Relaxed structures from a DFT study of CHC(O)CCHCHC adsorbed on Rh(211)

They can include metastable forms and reference structures, such as a clean host or a free molecule. Learned potentials proposed many of the starting structures, and made any amorphous part.

A slab (C6H3ORh72), relaxed in rev-vdW-DF2 with the first 36 atoms held:
82
Lattice="10.4379 0 0 -2.0876 10.227 0 0 0 25" pbc="T T F"
Rh 9.394 0.852 6
Rh 7.307 2.557 6
Rh 5.219 4.261 6
Rh 3.131 5.966 6
Rh 1.044 7.67 6
Rh -1.044 9.375 6
Rh 3.479 0 6.778
Rh 1.392 1.704 6.778
Rh -0.696 3.409 6.778
Rh 7.654 5.114 6.778
Rh 5.567 6.818 6.778
Rh 3.479 8.523 6.778
Rh 5.915 0.852 7.556
Rh 3.827 2.557 7.556
Rh 1.74 4.261 7.556
Rh -0.348 5.966 7.556
Rh 8.002 7.67 7.556
Rh 5.915 9.375 7.556
Rh 0 0 8.334
Rh 8.35 1.704 8.334
Rh 6.263 3.409 8.334
Rh 4.175 5.114 8.334
Rh 2.088 6.818 8.334
Rh 0 8.523 8.334
Rh 2.436 0.852 9.112
Rh 0.348 2.557 9.112
Rh 8.698 4.261 9.112
Rh 6.611 5.966 9.112
Rh 4.523 7.67 9.112
Rh 2.436 9.375 9.112
Rh 6.959 0 9.89
Rh 4.871 1.704 9.89
Rh 2.783 3.409 9.89
Rh 0.696 5.114 9.89
Rh -1.392 6.818 9.89
Rh 6.959 8.523 9.89
Rh 9.376 0.85 10.63
Rh 3.125 5.961 10.643
Rh 1.045 7.662 10.636
Rh -1.038 9.355 10.625
Rh 7.289 2.545 10.664
Rh 5.213 4.258 10.65
Rh 1.382 1.702 11.391
Rh 9.711 3.373 11.446
Rh 7.64 5.087 11.414
Rh 5.55 6.797 11.406
Rh 3.457 8.503 11.414
Rh 1.359 10.215 11.415
Rh 5.889 0.849 12.174
Rh 3.832 2.573 12.183
Rh 1.744 4.257 12.171
Rh -0.35 5.952 12.172
Rh 8 7.667 12.181
Rh 5.91 9.367 12.175
Rh 8.341 10.186 12.901
Rh 4.176 5.119 13.029
Rh 2.085 6.803 13.031
Rh 0.016 8.478 12.999
Rh 8.364 1.695 13.116
Rh 6.249 3.408 13.116
Rh 6.596 6.047 13.72
Rh 4.523 7.653 13.716
Rh 2.388 9.351 13.712
Rh 2.433 0.803 13.821
Rh 0.345 2.565 13.812
Rh 8.66 4.279 13.828
Rh 4.792 1.646 14.439
Rh 2.79 3.42 14.43
Rh 0.654 5.077 14.418
Rh 9.038 6.818 14.419
Rh 4.772 10.168 14.41
Rh 7.02 8.616 14.518
C 0.61 0.755 14.615
C 7.054 3.634 14.992
C 8.158 1.349 15.114
C 10.276 0 15.588
H 6.559 4.393 15.63
C 7.498 2.485 15.842
C 8.907 0.343 15.856
H -1.698 9.675 16.359
H 8.534 0.123 16.863
O 7.399 2.51 17.067

A slab (C6H3ORh72), relaxed in rev-vdW-DF2 with the first 36 atoms held:
82
Lattice="10.4379 0 0 -2.0876 10.227 0 0 0 25" pbc="T T F"
Rh 9.394 0.852 6
Rh 7.307 2.557 6
Rh 5.219 4.261 6
Rh 3.131 5.966 6
Rh 1.044 7.67 6
Rh -1.044 9.375 6
Rh 3.479 0 6.778
Rh 1.392 1.704 6.778
Rh -0.696 3.409 6.778
Rh 7.654 5.114 6.778
Rh 5.567 6.818 6.778
Rh 3.479 8.523 6.778
Rh 5.915 0.852 7.556
Rh 3.827 2.557 7.556
Rh 1.74 4.261 7.556
Rh -0.348 5.966 7.556
Rh 8.002 7.67 7.556
Rh 5.915 9.375 7.556
Rh 0 0 8.334
Rh 8.35 1.704 8.334
Rh 6.263 3.409 8.334
Rh 4.175 5.114 8.334
Rh 2.088 6.818 8.334
Rh 0 8.523 8.334
Rh 2.436 0.852 9.112
Rh 0.348 2.557 9.112
Rh 8.698 4.261 9.112
Rh 6.611 5.966 9.112
Rh 4.523 7.67 9.112
Rh 2.436 9.375 9.112
Rh 6.959 0 9.89
Rh 4.871 1.704 9.89
Rh 2.783 3.409 9.89
Rh 0.696 5.114 9.89
Rh -1.392 6.818 9.89
Rh 6.959 8.523 9.89
Rh 9.397 0.829 10.626
Rh 7.284 2.561 10.642
Rh 1.043 7.67 10.637
Rh -1.049 9.358 10.642
Rh 5.199 4.248 10.662
Rh 3.131 5.957 10.655
Rh 1.36 1.683 11.418
Rh 9.736 3.407 11.387
Rh 7.625 5.083 11.442
Rh 5.547 6.778 11.447
Rh 3.463 8.5 11.402
Rh 1.369 10.206 11.417
Rh 5.914 0.836 12.175
Rh 3.807 2.547 12.166
Rh 1.725 4.263 12.174
Rh -0.335 5.967 12.162
Rh 7.993 7.65 12.186
Rh 5.908 9.37 12.185
Rh 8.33 1.664 12.908
Rh 2.094 6.823 13.023
Rh 0.005 8.509 13.017
Rh -2.073 10.188 12.996
Rh 6.267 3.416 13.118
Rh 4.17 5.143 13.146
Rh 2.38 0.827 13.722
Rh 4.52 7.756 13.73
Rh 2.442 9.34 13.716
Rh 0.324 2.499 13.807
Rh 8.721 4.262 13.784
Rh 6.652 6.015 13.821
Rh 4.755 1.611 14.405
Rh 2.737 3.358 14.427
Rh 0.701 5.125 14.421
Rh -1.365 6.804 14.42
Rh 6.965 8.549 14.426
Rh 7.023 0.104 14.538
C 8.941 2.463 14.624
C 5.996 3.011 15.118
C 4.086 4.685 15.157
C 5.492 4.358 15.409
C 8.17 1.742 15.619
O 6.298 5.286 15.818
H 3.704 5.491 15.805
C 6.805 2.091 15.894
H 8.722 1.202 16.398
H 6.433 1.854 16.898

A slab (C6H3ORh72), relaxed in rev-vdW-DF2 with the first 36 atoms held:
82
Lattice="10.4379 0 0 -2.0876 10.227 0 0 0 25" pbc="T T F"
Rh 9.394 0.852 6
Rh 7.307 2.557 6
Rh 5.219 4.261 6
Rh 3.131 5.966 6
Rh 1.044 7.67 6
Rh -1.044 9.375 6
Rh 3.479 0 6.778
Rh 1.392 1.704 6.778
Rh -0.696 3.409 6.778
Rh 7.654 5.114 6.778
Rh 5.567 6.818 6.778
Rh 3.479 8.523 6.778
Rh 5.915 0.852 7.556
Rh 3.827 2.557 7.556
Rh 1.74 4.261 7.556
Rh -0.348 5.966 7.556
Rh 8.002 7.67 7.556
Rh 5.915 9.375 7.556
Rh 0 0 8.334
Rh 8.35 1.704 8.334
Rh 6.263 3.409 8.334
Rh 4.175 5.114 8.334
Rh 2.088 6.818 8.334
Rh 0 8.523 8.334
Rh 2.436 0.852 9.112
Rh 0.348 2.557 9.112
Rh 8.698 4.261 9.112
Rh 6.611 5.966 9.112
Rh 4.523 7.67 9.112
Rh 2.436 9.375 9.112
Rh 6.959 0 9.89
Rh 4.871 1.704 9.89
Rh 2.783 3.409 9.89
Rh 0.696 5.114 9.89
Rh -1.392 6.818 9.89
Rh 6.959 8.523 9.89
Rh 9.38 0.851 10.627
Rh 3.128 5.963 10.641
Rh 1.047 7.668 10.634
Rh -1.037 9.358 10.626
Rh 7.285 2.546 10.659
Rh 5.211 4.246 10.669
Rh 1.387 1.702 11.399
Rh 9.719 3.381 11.432
Rh 7.644 5.088 11.408
Rh 5.552 6.794 11.403
Rh 3.456 8.504 11.416
Rh 1.359 10.22 11.426
Rh 5.884 0.848 12.172
Rh 3.832 2.545 12.219
Rh 1.754 4.257 12.166
Rh -0.34 5.967 12.161
Rh 7.995 7.666 12.18
Rh 5.905 9.368 12.169
Rh 8.326 10.194 12.903
Rh 4.165 5.115 13.031
Rh 2.084 6.814 13.031
Rh 0.014 8.483 13.002
Rh 8.355 1.732 13.054
Rh 6.248 3.41 13.165
Rh 6.597 6.035 13.724
Rh 4.528 7.628 13.705
Rh 2.387 9.361 13.71
Rh 0.331 2.573 13.802
Rh 8.711 4.317 13.811
Rh 2.371 0.788 13.852
Rh 2.763 3.426 14.431
Rh 0.675 5.089 14.416
Rh -1.384 6.84 14.415
Rh 4.785 10.11 14.427
Rh 4.76 1.618 14.528
Rh 7.003 8.598 14.481
C 0.485 0.776 14.641
C 7.99 1.523 15.017
C 7.167 3.898 15.023
C 6.982 2.524 15.454
C 10.039 0.098 15.591
H 6.661 4.632 15.685
C 8.693 0.59 15.851
O 5.955 2.176 16.172
H 8.434 9.787 16.419
H 8.304 0.427 16.864

A slab (C6H3ORh72), relaxed in rev-vdW-DF2 with the first 36 atoms held:
82
Lattice="10.4379 0 0 -2.0876 10.227 0 0 0 25" pbc="T T F"
Rh 9.394 0.852 6
Rh 7.307 2.557 6
Rh 5.219 4.261 6
Rh 3.131 5.966 6
Rh 1.044 7.67 6
Rh -1.044 9.375 6
Rh 3.479 0 6.778
Rh 1.392 1.704 6.778
Rh -0.696 3.409 6.778
Rh 7.654 5.114 6.778
Rh 5.567 6.818 6.778
Rh 3.479 8.523 6.778
Rh 5.915 0.852 7.556
Rh 3.827 2.557 7.556
Rh 1.74 4.261 7.556
Rh -0.348 5.966 7.556
Rh 8.002 7.67 7.556
Rh 5.915 9.375 7.556
Rh 0 0 8.334
Rh 8.35 1.704 8.334
Rh 6.263 3.409 8.334
Rh 4.175 5.114 8.334
Rh 2.088 6.818 8.334
Rh 0 8.523 8.334
Rh 2.436 0.852 9.112
Rh 0.348 2.557 9.112
Rh 8.698 4.261 9.112
Rh 6.611 5.966 9.112
Rh 4.523 7.67 9.112
Rh 2.436 9.375 9.112
Rh 6.959 0 9.89
Rh 4.871 1.704 9.89
Rh 2.783 3.409 9.89
Rh 0.696 5.114 9.89
Rh -1.392 6.818 9.89
Rh 6.959 8.523 9.89
Rh 9.376 0.854 10.644
Rh 3.123 5.96 10.649
Rh 1.051 7.671 10.626
Rh -1.04 9.357 10.622
Rh 7.283 2.557 10.66
Rh 5.21 4.259 10.653
Rh 1.381 1.703 11.409
Rh 9.725 3.383 11.439
Rh 7.642 5.098 11.406
Rh 5.545 6.796 11.399
Rh 3.457 8.507 11.401
Rh 1.364 10.215 11.412
Rh 5.899 0.849 12.179
Rh 3.841 2.564 12.197
Rh 1.719 4.227 12.191
Rh -0.326 5.974 12.156
Rh 8 7.671 12.173
Rh 5.898 9.366 12.193
Rh -2.067 10.18 12.906
Rh 8.295 1.681 13.042
Rh 4.168 5.113 13.047
Rh 2.079 6.786 13.037
Rh 0.037 8.479 12.995
Rh 6.249 3.442 13.156
Rh 6.582 6.072 13.707
Rh 4.506 7.655 13.695
Rh 2.404 9.319 13.697
Rh 2.474 0.809 13.779
Rh 8.695 4.353 13.764
Rh 0.168 2.442 14.084
Rh 2.734 3.39 14.424
Rh 0.653 5.048 14.424
Rh 9.038 6.839 14.41
Rh 4.798 1.669 14.489
Rh 7.051 8.651 14.53
Rh 4.771 10.079 14.468
C 0.771 0.598 14.671
C 7.289 3.639 14.971
C 8.872 1.625 15.079
C 7.581 2.261 15.318
C 8.357 10.049 15.633
H 6.727 4.21 15.728
C 9.128 0.358 15.807
O 6.581 1.534 15.828
H -1.582 9.443 16.396
H 8.575 0.18 16.735

A slab (C6H3ORh72), relaxed in rev-vdW-DF2 with the first 36 atoms held:
82
Lattice="10.4379 0 0 -2.0876 10.227 0 0 0 25" pbc="T T F"
Rh 9.394 0.852 6
Rh 7.307 2.557 6
Rh 5.219 4.261 6
Rh 3.131 5.966 6
Rh 1.044 7.67 6
Rh -1.044 9.375 6
Rh 3.479 0 6.778
Rh 1.392 1.704 6.778
Rh -0.696 3.409 6.778
Rh 7.654 5.114 6.778
Rh 5.567 6.818 6.778
Rh 3.479 8.523 6.778
Rh 5.915 0.852 7.556
Rh 3.827 2.557 7.556
Rh 1.74 4.261 7.556
Rh -0.348 5.966 7.556
Rh 8.002 7.67 7.556
Rh 5.915 9.375 7.556
Rh 0 0 8.334
Rh 8.35 1.704 8.334
Rh 6.263 3.409 8.334
Rh 4.175 5.114 8.334
Rh 2.088 6.818 8.334
Rh 0 8.523 8.334
Rh 2.436 0.852 9.112
Rh 0.348 2.557 9.112
Rh 8.698 4.261 9.112
Rh 6.611 5.966 9.112
Rh 4.523 7.67 9.112
Rh 2.436 9.375 9.112
Rh 6.959 0 9.89
Rh 4.871 1.704 9.89
Rh 2.783 3.409 9.89
Rh 0.696 5.114 9.89
Rh -1.392 6.818 9.89
Rh 6.959 8.523 9.89
Rh 9.395 0.855 10.643
Rh 1.031 7.656 10.648
Rh -1.05 9.368 10.645
Rh 7.294 2.544 10.658
Rh 5.205 4.25 10.661
Rh 3.119 5.953 10.668
Rh 1.39 1.693 11.386
Rh 9.72 3.39 11.412
Rh 7.625 5.101 11.424
Rh 5.553 6.8 11.41
Rh 3.451 8.487 11.427
Rh 1.379 10.202 11.396
Rh 5.92 0.833 12.181
Rh 3.832 2.567 12.202
Rh 1.748 4.242 12.171
Rh -0.345 5.955 12.17
Rh 8 7.655 12.165
Rh 5.928 9.389 12.162
Rh 0.004 0.009 12.998
Rh 8.351 1.696 13.028
Rh 6.257 3.391 13.015
Rh -0.013 8.523 13.019
Rh 4.178 5.114 13.118
Rh 2.069 6.854 13.18
Rh 2.416 0.841 13.691
Rh 0.341 2.517 13.704
Rh 8.657 4.229 13.708
Rh 2.391 9.408 13.702
Rh 4.505 7.702 13.781
Rh 6.662 5.936 13.865
Rh 4.857 1.646 14.427
Rh 0.652 5.027 14.406
Rh -1.354 6.744 14.416
Rh 6.945 0.034 14.529
Rh 2.731 3.269 14.499
Rh 7.122 8.533 14.453
C 4.644 6.138 15.028
C 2.147 6.191 15.103
C 3.406 5.446 15.373
C 5.37 8.582 15.391
C 5.829 6.252 15.877
H 1.857 6.902 15.897
O 3.403 4.36 16.103
C 6.096 7.651 16.21
H 6.098 5.457 16.581
H 6.611 7.925 17.136
